Relaxed structures from a DFT study of a neutral C atom on Si's site in H-covered Si(001)-2×1, strained by +3.0% in its plane

They can include metastable forms and reference structures, such as a clean host or a free molecule. Learned potentials proposed many of the starting structures, and made any amorphous part.

A slab (CH48Si223), relaxed in r2SCAN+rVV10 with the first 64 atoms held:
272
Lattice="15.836 0 0 0 15.836 0 0 0 32.5" pbc="T T F"
H 1.154 1.98 6
H 2.805 1.98 6
H 5.113 1.98 6
H 6.764 1.98 6
H 9.072 1.98 6
H 10.723 1.98 6
H 13.031 1.98 6
H 14.682 1.98 6
H 1.154 5.939 6
H 2.805 5.939 6
H 5.113 5.939 6
H 6.764 5.939 6
H 9.072 5.939 6
H 10.723 5.939 6
H 13.031 5.939 6
H 14.682 5.939 6
H 1.154 9.898 6
H 2.805 9.898 6
H 5.113 9.898 6
H 6.764 9.898 6
H 9.072 9.898 6
H 10.723 9.898 6
H 13.031 9.898 6
H 14.682 9.898 6
H 1.154 13.857 6
H 2.805 13.857 6
H 5.113 13.857 6
H 6.764 13.857 6
H 9.072 13.857 6
H 10.723 13.857 6
H 13.031 13.857 6
H 14.682 13.857 6
Si 0 1.98 6.942
Si 3.959 1.98 6.942
Si 7.918 1.98 6.942
Si 11.877 1.98 6.942
Si 0 5.939 6.942
Si 3.959 5.939 6.942
Si 7.918 5.939 6.942
Si 11.877 5.939 6.942
Si 0 9.898 6.942
Si 3.959 9.898 6.942
Si 7.918 9.898 6.942
Si 11.877 9.898 6.942
Si 0 13.857 6.942
Si 3.959 13.857 6.942
Si 7.918 13.857 6.942
Si 11.877 13.857 6.942
Si 0 0 8.273
Si 3.959 0 8.273
Si 7.918 0 8.273
Si 11.877 0 8.273
Si 0 3.959 8.273
Si 3.959 3.959 8.273
Si 7.918 3.959 8.273
Si 11.877 3.959 8.273
Si 0 7.918 8.273
Si 3.959 7.918 8.273
Si 7.918 7.918 8.273
Si 11.877 7.918 8.273
Si 0 11.877 8.273
Si 3.959 11.877 8.273
Si 7.918 11.877 8.273
Si 11.877 11.877 8.273
Si 1.98 0 9.596
Si 5.938 0 9.604
Si 9.898 0 9.597
Si 13.857 0 9.603
Si 1.979 3.958 9.597
Si 5.938 3.958 9.605
Si 9.898 3.958 9.598
Si 13.857 3.958 9.605
Si 1.979 7.918 9.597
Si 5.938 7.918 9.605
Si 9.898 7.918 9.598
Si 13.857 7.918 9.605
Si 1.979 11.877 9.597
Si 5.938 11.878 9.605
Si 9.898 11.878 9.598
Si 13.857 11.878 9.605
Si 1.98 1.978 10.921
Si 5.937 1.978 10.935
Si 9.898 1.978 10.923
Si 13.858 1.978 10.935
Si 1.979 5.938 10.922
Si 5.938 5.938 10.935
Si 9.898 5.938 10.923
Si 13.857 5.938 10.935
Si 1.979 9.898 10.922
Si 5.938 9.898 10.935
Si 9.898 9.898 10.923
Si 13.857 9.898 10.935
Si 1.98 13.858 10.921
Si 5.937 13.858 10.935
Si 9.898 13.858 10.923
Si 13.858 13.858 10.935
Si 0.01 1.975 12.257
Si 3.949 1.978 12.256
Si 7.925 1.977 12.256
Si 11.87 1.978 12.256
Si 0.008 5.936 12.257
Si 3.95 5.937 12.257
Si 7.925 5.937 12.256
Si 11.87 5.937 12.256
Si 0.008 9.899 12.257
Si 3.95 9.899 12.257
Si 7.925 9.898 12.256
Si 11.87 9.899 12.256
Si 0.01 13.86 12.257
Si 3.949 13.859 12.256
Si 7.925 13.858 12.256
Si 11.87 13.859 12.256
Si 0.015 0 13.592
Si 3.944 0 13.588
Si 7.926 0 13.588
Si 11.868 0 13.588
Si 0.013 3.953 13.583
Si 3.946 3.956 13.584
Si 7.927 3.956 13.584
Si 11.868 3.956 13.584
Si 0.012 7.918 13.583
Si 3.946 7.918 13.584
Si 7.928 7.918 13.583
Si 11.868 7.918 13.583
Si 0.013 11.882 13.583
Si 3.946 11.88 13.584
Si 7.927 11.879 13.583
Si 11.868 11.88 13.584
Si 5.933 0 14.89
Si 9.897 0 14.939
Si 13.859 0 14.893
Si 1.979 3.954 14.939
Si 5.936 3.955 14.887
Si 9.898 3.955 14.933
Si 13.86 3.952 14.886
Si 1.979 7.918 14.939
Si 5.937 7.918 14.885
Si 9.898 7.918 14.932
Si 13.859 7.918 14.887
Si 1.979 11.882 14.939
Si 5.936 11.881 14.887
Si 9.898 11.881 14.933
Si 13.86 11.884 14.886
Si 1.982 0 14.954
Si 5.933 1.977 16.209
Si 13.858 1.977 16.213
Si 5.935 5.936 16.199
Si 13.864 5.932 16.197
Si 5.935 9.9 16.199
Si 13.864 9.904 16.197
Si 5.933 13.859 16.209
Si 13.858 13.859 16.213
Si 1.982 1.984 16.293
Si 9.896 1.979 16.279
Si 1.978 5.934 16.273
Si 9.899 5.935 16.266
Si 1.978 9.902 16.273
Si 9.899 9.901 16.266
Si 1.982 13.852 16.293
Si 9.896 13.857 16.279
Si 4.003 1.986 17.59
Si 7.875 1.975 17.568
Si 11.914 1.974 17.574
Si 15.795 1.983 17.584
Si 3.994 5.935 17.564
Si 7.879 5.934 17.555
Si 11.922 5.928 17.551
Si 15.799 5.936 17.569
Si 3.994 9.901 17.564
Si 7.879 9.902 17.555
Si 11.922 9.907 17.551
Si 15.799 9.9 17.569
Si 4.003 13.85 17.59
Si 7.875 13.861 17.568
Si 11.914 13.861 17.574
Si 15.795 13.854 17.584
Si 4.014 0 18.913
Si 7.864 0 18.905
Si 11.919 0 18.914
Si 15.781 0 18.911
Si 4.022 3.974 18.92
Si 7.857 3.957 18.887
Si 11.93 3.957 18.895
Si 15.78 3.966 18.913
Si 4.001 7.918 18.878
Si 7.865 7.918 18.87
Si 11.952 7.918 18.852
Si 15.79 7.918 18.893
Si 4.022 11.862 18.92
Si 7.857 11.879 18.887
Si 11.93 11.878 18.895
Si 15.78 11.87 18.913
Si 9.922 7.918 20.037
Si 1.979 0 20.122
Si 9.885 0 20.136
Si 9.887 3.939 20.088
Si 1.981 3.965 20.123
Si 1.981 7.918 20.11
Si 1.981 11.871 20.123
Si 9.887 11.896 20.088
Si 13.85 0 20.35
Si 5.927 7.918 20.3
Si 13.858 7.918 20.318
Si 5.944 0 20.351
Si 5.96 3.987 20.365
Si 13.844 3.971 20.353
Si 5.96 11.849 20.365
Si 13.844 11.865 20.353
Si 9.912 5.94 21.311
Si 9.912 9.895 21.311
Si 1.978 1.982 21.403
Si 9.885 1.989 21.412
Si 1.984 5.946 21.404
Si 1.984 9.89 21.403
Si 9.885 13.847 21.412
Si 1.978 13.854 21.403
Si 5.944 1.993 21.717
Si 13.847 1.986 21.721
Si 5.981 5.998 21.729
Si 13.836 5.967 21.719
Si 5.981 9.838 21.729
Si 13.836 9.869 21.719
Si 5.943 13.843 21.717
Si 13.847 13.851 21.721
Si 0.131 1.983 22.896
Si 3.827 1.984 22.893
Si 8.045 2.043 22.913
Si 11.73 1.992 22.904
Si 0.128 5.948 22.892
Si 3.841 5.953 22.891
Si 11.687 5.968 22.866
Si 8.155 6.198 22.851
Si 8.155 9.638 22.851
Si 0.128 9.888 22.892
Si 3.841 9.883 22.891
Si 11.687 9.868 22.866
Si 8.045 13.793 22.913
Si 11.73 13.844 22.904
Si 0.131 13.853 22.896
Si 3.827 13.852 22.893
C 8.725 7.918 23.671
Si 10.703 7.918 23.898
Si 8.68 4.115 24.041
Si 8.68 11.721 24.041
Si 0.772 0 24.067
Si 3.191 0 24.065
Si 8.673 0 24.07
Si 11.092 0 24.068
Si 0.773 3.968 24.064
Si 3.195 3.97 24.061
Si 11.089 3.995 24.052
Si 0.769 7.918 24.076
Si 3.185 7.918 24.076
Si 11.089 11.841 24.052
Si 0.773 11.868 24.064
Si 3.195 11.866 24.061
H 8.354 7.918 24.706
H 10.924 7.918 25.374
H 0.281 0 25.478
H 3.685 0 25.475
H 8.195 0 25.486
H 11.582 0 25.479
H 0.285 3.97 25.476
H 3.685 3.968 25.473
H 11.592 4.024 25.458
H 8.191 4.101 25.454
H 0.27 7.918 25.484
H 3.683 7.918 25.485
H 8.191 11.735 25.454
H 11.592 11.812 25.458
H 0.285 11.866 25.476
H 3.685 11.868 25.473

A slab (CH48Si223), relaxed in r2SCAN+rVV10 with the first 64 atoms held:
272
Lattice="15.836 0 0 0 15.836 0 0 0 32.5" pbc="T T F"
H 1.154 1.98 6
H 2.805 1.98 6
H 5.113 1.98 6
H 6.764 1.98 6
H 9.072 1.98 6
H 10.723 1.98 6
H 13.031 1.98 6
H 14.682 1.98 6
H 1.154 5.939 6
H 2.805 5.939 6
H 5.113 5.939 6
H 6.764 5.939 6
H 9.072 5.939 6
H 10.723 5.939 6
H 13.031 5.939 6
H 14.682 5.939 6
H 1.154 9.898 6
H 2.805 9.898 6
H 5.113 9.898 6
H 6.764 9.898 6
H 9.072 9.898 6
H 10.723 9.898 6
H 13.031 9.898 6
H 14.682 9.898 6
H 1.154 13.857 6
H 2.805 13.857 6
H 5.113 13.857 6
H 6.764 13.857 6
H 9.072 13.857 6
H 10.723 13.857 6
H 13.031 13.857 6
H 14.682 13.857 6
Si 0 1.98 6.942
Si 3.959 1.98 6.942
Si 7.918 1.98 6.942
Si 11.877 1.98 6.942
Si 0 5.939 6.942
Si 3.959 5.939 6.942
Si 7.918 5.939 6.942
Si 11.877 5.939 6.942
Si 0 9.898 6.942
Si 3.959 9.898 6.942
Si 7.918 9.898 6.942
Si 11.877 9.898 6.942
Si 0 13.857 6.942
Si 3.959 13.857 6.942
Si 7.918 13.857 6.942
Si 11.877 13.857 6.942
Si 0 0 8.273
Si 3.959 0 8.273
Si 7.918 0 8.273
Si 11.877 0 8.273
Si 0 3.959 8.273
Si 3.959 3.959 8.273
Si 7.918 3.959 8.273
Si 11.877 3.959 8.273
Si 0 7.918 8.273
Si 3.959 7.918 8.273
Si 7.918 7.918 8.273
Si 11.877 7.918 8.273
Si 0 11.877 8.273
Si 3.959 11.877 8.273
Si 7.918 11.877 8.273
Si 11.877 11.877 8.273
Si 1.978 -0.001 9.597
Si 5.938 0 9.604
Si 9.898 0 9.597
Si 13.858 -0.001 9.604
Si 1.979 3.959 9.597
Si 5.938 3.959 9.604
Si 9.898 3.959 9.597
Si 13.857 3.959 9.604
Si 1.979 7.918 9.597
Si 5.938 7.918 9.604
Si 9.898 7.918 9.597
Si 13.857 7.918 9.604
Si 1.978 11.878 9.597
Si 5.938 11.877 9.604
Si 9.898 11.878 9.597
Si 13.858 11.878 9.604
Si 1.977 1.979 10.922
Si 5.938 1.979 10.935
Si 9.899 1.979 10.922
Si 13.858 1.979 10.934
Si 1.978 5.938 10.923
Si 5.938 5.939 10.935
Si 9.899 5.939 10.922
Si 13.858 5.939 10.934
Si 1.977 9.898 10.922
Si 5.938 9.898 10.935
Si 9.899 9.898 10.922
Si 13.858 9.898 10.934
Si 1.975 13.856 10.924
Si 5.938 13.857 10.935
Si 9.9 13.857 10.924
Si 13.86 13.857 10.937
Si 0.006 1.979 12.258
Si 3.948 1.979 12.255
Si 7.926 1.978 12.254
Si 11.872 1.979 12.255
Si 0.007 5.938 12.26
Si 3.949 5.939 12.255
Si 7.926 5.938 12.255
Si 11.872 5.939 12.256
Si 0.006 9.898 12.258
Si 3.948 9.899 12.255
Si 7.926 9.898 12.254
Si 11.872 9.898 12.255
Si 0.007 13.856 12.268
Si 3.947 13.857 12.254
Si 7.927 13.856 12.256
Si 11.875 13.857 12.257
Si 0.008 0.005 13.595
Si 3.943 -0.001 13.582
Si 7.93 0 13.584
Si 11.872 0.001 13.584
Si 0.01 3.957 13.588
Si 3.946 3.958 13.582
Si 7.93 3.958 13.581
Si 11.87 3.959 13.583
Si 0.01 7.919 13.588
Si 3.946 7.92 13.582
Si 7.93 7.919 13.581
Si 11.87 7.919 13.583
Si 0.008 11.872 13.595
Si 3.942 11.879 13.582
Si 7.93 11.877 13.584
Si 11.872 11.877 13.584
Si 1.979 0.004 14.946
Si 13.854 0.005 14.903
Si 1.979 3.958 14.939
Si 5.937 3.957 14.881
Si 9.901 3.957 14.931
Si 13.857 3.958 14.894
Si 1.979 7.919 14.939
Si 5.937 7.92 14.881
Si 9.901 7.92 14.931
Si 13.857 7.919 14.894
Si 1.979 11.873 14.946
Si 5.933 11.879 14.88
Si 9.904 11.879 14.932
Si 13.855 11.872 14.903
Si 5.933 15.834 14.88
Si 9.904 15.834 14.932
Si 5.935 1.976 16.196
Si 13.854 1.987 16.226
Si 5.938 5.939 16.192
Si 13.861 5.939 16.209
Si 5.935 9.901 16.196
Si 13.854 9.89 16.226
Si 5.931 13.857 16.197
Si 13.852 13.857 16.217
Si 1.986 1.986 16.289
Si 9.905 1.976 16.267
Si 1.981 5.938 16.275
Si 9.902 5.939 16.264
Si 1.986 9.891 16.289
Si 9.905 9.901 16.267
Si 1.967 13.857 16.279
Si 9.901 13.857 16.272
Si 7.882 1.965 17.541
Si 7.882 5.939 17.546
Si 7.882 9.912 17.541
Si 4.01 1.992 17.583
Si 11.905 1.988 17.589
Si 15.804 1.984 17.583
Si 4.001 5.938 17.561
Si 11.916 5.938 17.564
Si 15.804 5.939 17.572
Si 4.01 9.885 17.583
Si 11.905 9.889 17.589
Si 15.804 9.894 17.583
Si 3.986 13.856 17.558
Si 7.877 13.857 17.551
Si 11.911 13.856 17.581
Si 15.788 13.857 17.586
Si 11.918 0.002 18.913
Si 15.772 0.004 18.915
Si 7.872 3.943 18.852
Si 4.04 3.983 18.914
Si 11.922 3.98 18.914
Si 15.803 3.966 18.909
Si 4.04 7.894 18.914
Si 7.872 7.934 18.852
Si 11.922 7.897 18.914
Si 15.803 7.911 18.909
Si 4 11.88 18.888
Si 7.86 11.883 18.88
Si 11.918 11.875 18.913
Si 15.772 11.873 18.915
Si 4 15.833 18.888
Si 7.86 15.83 18.88
Si 1.974 0.001 20.115
Si 2.008 3.97 20.122
Si 9.867 3.973 20.101
Si 2.008 7.907 20.122
Si 9.867 7.903 20.101
Si 1.974 11.876 20.115
Si 9.877 11.883 20.113
Si 9.877 15.83 20.113
Si 5.998 3.98 20.337
Si 13.866 3.963 20.334
Si 5.998 7.897 20.337
Si 13.866 7.914 20.334
Si 5.93 11.886 20.31
Si 5.93 15.827 20.31
Si 13.84 0.01 20.363
Si 13.841 11.867 20.363
Si 1.98 1.983 21.395
Si 9.865 1.988 21.368
Si 2.089 5.939 21.421
Si 9.72 5.938 21.415
Si 1.98 9.894 21.395
Si 9.865 9.889 21.368
Si 1.97 13.857 21.397
Si 9.872 13.856 21.409
Si 5.925 1.975 21.657
Si 13.836 2.004 21.734
Si 6.299 5.938 21.747
Si 13.878 5.939 21.694
Si 5.924 9.902 21.657
Si 13.836 9.873 21.734
Si 5.928 13.857 21.693
Si 13.836 13.856 21.731
C 8.152 5.939 22.618
Si 8.004 2.093 22.832
Si 11.707 5.939 22.805
Si 8.004 9.784 22.832
Si 0.14 1.995 22.898
Si 3.837 1.98 22.87
Si 11.682 2.018 22.89
Si 0.191 5.939 22.884
Si 4.017 5.939 22.898
Si 0.14 9.882 22.898
Si 3.837 9.897 22.87
Si 11.682 9.859 22.89
Si 0.128 13.857 22.898
Si 3.822 13.857 22.879
Si 8.023 13.857 22.898
Si 11.709 13.857 22.91
Si 8.542 4.32 23.707
Si 8.542 7.557 23.707
Si 8.641 0.077 24.049
Si 10.952 4.039 23.979
Si 10.952 7.838 23.979
Si 8.641 11.8 24.049
Si 0.778 0.006 24.063
Si 3.199 0.004 24.052
Si 11.058 0.028 24.059
Si 0.831 3.97 24.064
Si 3.259 3.971 24.052
Si 0.831 7.907 24.064
Si 3.259 7.906 24.052
Si 11.058 11.849 24.059
Si 0.778 11.871 24.063
Si 3.199 11.873 24.052
H 7.925 4.515 25.052
H 7.926 7.362 25.052
H 11.283 4.054 25.436
H 11.283 7.823 25.436
H 0.294 0.008 25.476
H 3.698 0.005 25.46
H 11.54 0.04 25.474
H 8.151 0.069 25.46
H 3.739 3.924 25.466
H 0.354 3.977 25.48
H 0.354 7.9 25.48
H 3.739 7.954 25.466
H 8.151 11.808 25.46
H 11.54 11.837 25.474
H 0.294 11.869 25.476
H 3.698 11.872 25.46

A slab (CH48Si223), relaxed in r2SCAN+rVV10 with the first 64 atoms held:
272
Lattice="15.836 0 0 0 15.836 0 0 0 32.5" pbc="T T F"
H 1.154 1.98 6
H 2.805 1.98 6
H 5.113 1.98 6
H 6.764 1.98 6
H 9.072 1.98 6
H 10.723 1.98 6
H 13.031 1.98 6
H 14.682 1.98 6
H 1.154 5.939 6
H 2.805 5.939 6
H 5.113 5.939 6
H 6.764 5.939 6
H 9.072 5.939 6
H 10.723 5.939 6
H 13.031 5.939 6
H 14.682 5.939 6
H 1.154 9.898 6
H 2.805 9.898 6
H 5.113 9.898 6
H 6.764 9.898 6
H 9.072 9.898 6
H 10.723 9.898 6
H 13.031 9.898 6
H 14.682 9.898 6
H 1.154 13.857 6
H 2.805 13.857 6
H 5.113 13.857 6
H 6.764 13.857 6
H 9.072 13.857 6
H 10.723 13.857 6
H 13.031 13.857 6
H 14.682 13.857 6
Si 0 1.98 6.942
Si 3.959 1.98 6.942
Si 7.918 1.98 6.942
Si 11.877 1.98 6.942
Si 0 5.939 6.942
Si 3.959 5.939 6.942
Si 7.918 5.939 6.942
Si 11.877 5.939 6.942
Si 0 9.898 6.942
Si 3.959 9.898 6.942
Si 7.918 9.898 6.942
Si 11.877 9.898 6.942
Si 0 13.857 6.942
Si 3.959 13.857 6.942
Si 7.918 13.857 6.942
Si 11.877 13.857 6.942
Si 0 0 8.273
Si 3.959 0 8.273
Si 7.918 0 8.273
Si 11.877 0 8.273
Si 0 3.959 8.273
Si 3.959 3.959 8.273
Si 7.918 3.959 8.273
Si 11.877 3.959 8.273
Si 0 7.918 8.273
Si 3.959 7.918 8.273
Si 7.918 7.918 8.273
Si 11.877 7.918 8.273
Si 0 11.877 8.273
Si 3.959 11.877 8.273
Si 7.918 11.877 8.273
Si 11.877 11.877 8.273
Si 1.979 -0.001 9.597
Si 5.939 -0.001 9.605
Si 9.898 -0.001 9.597
Si 1.979 3.959 9.596
Si 5.939 3.958 9.604
Si 9.898 3.959 9.596
Si 13.857 3.958 9.604
Si 1.979 7.918 9.596
Si 5.939 7.919 9.604
Si 9.898 7.918 9.596
Si 13.857 7.919 9.604
Si 1.979 11.878 9.597
Si 5.939 11.878 9.605
Si 9.898 11.878 9.597
Si 13.857 11.88 9.606
Si 13.856 15.833 9.606
Si 1.979 1.979 10.92
Si 5.939 1.978 10.935
Si 9.898 1.979 10.92
Si 13.857 1.977 10.934
Si 1.979 5.938 10.92
Si 5.939 5.938 10.934
Si 9.898 5.939 10.92
Si 13.857 5.939 10.934
Si 1.979 9.898 10.92
Si 5.939 9.899 10.935
Si 9.898 9.898 10.92
Si 13.857 9.9 10.933
Si 1.98 13.856 10.923
Si 5.939 13.856 10.939
Si 9.897 13.857 10.923
Si 13.856 13.857 10.946
Si 0.007 1.978 12.254
Si 3.95 1.979 12.255
Si 7.927 1.978 12.255
Si 11.87 1.978 12.254
Si 0.008 5.938 12.255
Si 3.95 5.939 12.254
Si 7.927 5.938 12.254
Si 11.869 5.939 12.255
Si 0.007 9.899 12.254
Si 3.95 9.899 12.255
Si 7.927 9.898 12.255
Si 11.87 9.899 12.254
Si 0.014 13.856 12.266
Si 3.95 13.857 12.26
Si 7.927 13.856 12.26
Si 11.863 13.857 12.266
Si 0.015 0.004 13.592
Si 3.946 0.002 13.587
Si 7.931 0.002 13.587
Si 11.861 0.005 13.592
Si 0.01 3.956 13.58
Si 3.947 3.959 13.581
Si 7.931 3.958 13.581
Si 11.867 3.957 13.58
Si 0.01 7.92 13.58
Si 3.947 7.919 13.581
Si 7.931 7.918 13.581
Si 11.867 7.921 13.58
Si 0.016 11.872 13.592
Si 3.946 11.875 13.587
Si 7.931 11.875 13.587
Si 11.862 11.873 13.592
Si 5.938 0.003 14.885
Si 13.857 -0.001 14.889
Si 1.977 3.958 14.933
Si 5.939 3.959 14.879
Si 9.9 3.958 14.933
Si 13.857 3.957 14.883
Si 1.977 7.919 14.933
Si 5.939 7.918 14.879
Si 9.9 7.919 14.933
Si 13.857 7.92 14.883
Si 5.939 11.874 14.885
Si 13.857 11.878 14.888
Si 1.985 0.009 14.952
Si 9.892 0.009 14.952
Si 1.985 11.868 14.952
Si 9.892 11.868 14.952
Si 5.939 1.984 16.201
Si 13.857 1.978 16.202
Si 5.939 5.938 16.192
Si 13.857 5.939 16.196
Si 5.939 9.893 16.201
Si 13.857 9.899 16.202
Si 5.939 13.856 16.195
Si 13.857 13.856 16.208
Si 1.991 1.996 16.296
Si 9.886 1.996 16.296
Si 1.971 5.938 16.261
Si 9.906 5.939 16.262
Si 1.991 9.881 16.296
Si 9.886 9.881 16.296
Si 1.973 13.856 16.279
Si 9.904 13.857 16.279
Si 3.988 5.938 17.542
Si 7.889 5.939 17.542
Si 4.023 2.004 17.591
Si 7.854 2.004 17.591
Si 11.919 1.979 17.569
Si 15.794 1.979 17.569
Si 11.919 5.938 17.561
Si 15.794 5.939 17.56
Si 4.023 9.873 17.591
Si 7.854 9.873 17.591
Si 11.919 9.898 17.569
Si 15.794 9.898 17.569
Si 3.997 13.856 17.554
Si 7.88 13.857 17.554
Si 11.922 13.856 17.579
Si 15.791 13.857 17.579
Si 4.011 0.001 18.878
Si 7.866 0.001 18.879
Si 11.935 0.004 18.907
Si 15.778 0.004 18.907
Si 4.043 4.007 18.919
Si 7.834 4.007 18.919
Si 11.936 3.96 18.889
Si 15.777 3.96 18.889
Si 4.043 7.87 18.919
Si 7.834 7.87 18.919
Si 11.936 7.917 18.889
Si 15.777 7.917 18.889
Si 4.011 11.876 18.879
Si 7.866 11.876 18.878
Si 11.935 11.873 18.907
Si 15.778 11.873 18.907
Si 1.985 3.956 20.072
Si 9.892 3.956 20.072
Si 1.985 7.921 20.072
Si 9.892 7.921 20.072
Si 1.984 11.879 20.1
Si 9.893 11.879 20.1
Si 1.984 15.834 20.1
Si 9.893 15.834 20.1
Si 5.939 0.03 20.297
Si 13.857 3.965 20.339
Si 13.857 7.912 20.339
Si 5.939 11.847 20.297
Si 13.857 0.014 20.364
Si 5.938 4.224 20.437
Si 5.939 7.653 20.436
Si 13.857 11.863 20.365
Si 2.071 5.938 21.322
Si 9.806 5.938 21.322
Si 1.999 1.983 21.369
Si 9.878 1.983 21.369
Si 1.999 9.894 21.369
Si 9.878 9.894 21.369
Si 1.984 13.856 21.387
Si 9.893 13.856 21.387
Si 5.939 2.056 21.641
C 5.938 5.938 21.559
Si 5.939 9.821 21.641
Si 13.857 2.01 21.743
Si 13.857 5.938 21.714
Si 13.857 9.867 21.743
Si 5.939 13.856 21.674
Si 13.857 13.856 21.726
Si 4.139 5.938 22.585
Si 7.738 5.939 22.586
Si 3.867 1.968 22.834
Si 8.01 1.969 22.834
Si 0.219 5.938 22.84
Si 11.658 5.938 22.84
Si 3.867 9.908 22.834
Si 8.01 9.908 22.834
Si 0.183 2.009 22.896
Si 11.694 2.009 22.896
Si 0.183 9.868 22.896
Si 11.694 9.868 22.896
Si 0.149 13.857 22.895
Si 3.84 13.856 22.867
Si 8.037 13.857 22.867
Si 11.728 13.856 22.895
Si 3.39 4.032 23.894
Si 8.487 4.032 23.893
Si 3.39 7.844 23.893
Si 8.487 7.845 23.894
Si 3.224 0.007 24.04
Si 8.653 0.007 24.04
Si 0.948 4.004 24.008
Si 10.929 4.004 24.008
Si 0.948 7.873 24.007
Si 10.929 7.873 24.008
Si 3.224 11.87 24.04
Si 8.653 11.87 24.04
Si 0.806 0.012 24.056
Si 11.072 0.012 24.056
Si 0.806 11.865 24.056
Si 11.072 11.865 24.056
H 3.91 4.086 25.294
H 7.967 4.086 25.294
H 3.91 7.791 25.294
H 7.967 7.791 25.294
H 3.734 0.016 25.444
H 8.143 0.016 25.444
H 0.556 4.023 25.449
H 11.322 4.023 25.449
H 0.556 7.854 25.449
H 11.322 7.854 25.45
H 3.733 11.861 25.444
H 8.143 11.861 25.444
H 0.325 0.015 25.471
H 11.552 0.015 25.471
H 0.325 11.862 25.471
H 11.552 11.862 25.471
